Relaxed structures: Hg0.3125Zn0.375Cd0.3125S0.375Se0.5Te0.125/CdS on InP(001)

Each layer is strained to the substrate's lattice, and an alloy is one quasirandom cell.

A superlattice of the two layers (Cd30Hg8S32Se14Te2Zn10), relaxed in r2SCAN:
96
Lattice="8.3226 0 0 0 8.3226 0 0 0 35.2764" pbc="T T T"
Hg 0.002 0.006 0.716
Zn 4.172 0.022 0.748
Hg 0.067 4.162 0.729
Zn 4.122 4.163 0.773
S 2.212 4.257 2.148
Se 6.149 0.145 2.223
Se 6.16 4.023 2.153
Se 2.198 8.233 2.207
Zn 2.141 6.152 3.516
Cd 2.062 2.161 3.612
Hg 6.306 6.216 3.63
Zn 6.281 2.122 3.702
S 8.237 2.151 5.012
Se 4.047 6.16 5.033
Se 4.259 2.149 5.091
Se 0.21 6.192 5.058
Cd 0.033 0.095 6.51
Cd 4.183 8.283 6.523
Hg 0.063 4.115 6.766
Cd 4.123 4.196 6.761
Se 6.259 8.296 8.116
S 6.228 4.169 8.153
Te 2.122 0.007 8.363
S 2.144 4.176 8.384
Cd 5.98 2.116 9.627
Zn 2.275 2.257 9.731
Zn 2.061 6.087 9.792
Hg 6.249 6.193 9.759
Te 0.048 2.147 11.044
S 0.121 6.138 11.082
S 4.025 2.143 11.296
Se 4.059 6.215 11.288
Zn 4.091 0.085 12.555
Hg 0.059 8.196 12.578
Zn 4.072 4.122 12.66
Hg 0.04 4.231 12.84
Se 6.115 0.14 13.993
Se 6.067 4.063 14.119
S 2.238 4.267 14.15
Se 2.214 8.209 14.124
Cd 2.05 2.123 15.54
Zn 6.259 2.061 15.545
Zn 2.162 6.171 15.502
Hg 6.126 6.322 15.545
S 8.193 2.078 16.883
Se 0.117 6.229 16.884
Se 4.266 2.063 16.992
Se 4 6.229 17.096
Cd 8.312 0.043 18.442
Cd 8.291 4.105 18.456
Cd 4.132 0.026 18.643
Cd 4.158 4.107 18.637
S 2.006 0.03 20.019
S 2.015 4.118 20.002
S 6.277 4.153 20.021
S 6.277 8.315 19.998
Cd 2.046 6.229 21.433
Cd 2.05 2.081 21.523
Cd 6.25 2.065 21.481
Cd 6.252 6.242 21.481
S 4.16 2.075 22.94
S -0.001 6.237 22.95
S 4.138 6.238 22.906
S 8.3 2.076 22.98
Cd 4.153 4.168 24.401
Cd 8.316 4.167 24.423
Cd 4.151 8.307 24.401
Cd 8.317 8.308 24.422
S 2.077 4.162 25.879
S 6.231 4.164 25.876
S 2.076 8.318 25.879
S 6.232 8.316 25.874
Cd 2.058 2.078 27.343
Cd 6.262 2.079 27.338
Cd 6.259 6.241 27.345
Cd 2.058 6.241 27.351
S 4.162 2.08 28.775
S 8.32 2.081 28.84
S 4.162 6.244 28.78
S 8.317 6.244 28.842
Cd 4.176 0.002 30.231
Cd 4.166 4.161 30.226
Cd 8.316 0.001 30.327
Cd 0.001 4.163 30.325
S 2.125 4.181 31.736
S 6.205 4.158 31.742
S 2.125 8.311 31.729
S 6.206 0.011 31.76
Cd 2.166 2.081 33.165
Cd 6.156 2.095 33.238
Cd 6.176 6.237 33.205
Cd 2.188 6.252 33.226
S 0.025 2.089 34.513
S 0.014 6.243 34.53
S 4.129 2.096 34.802
S 4.193 6.249 34.826
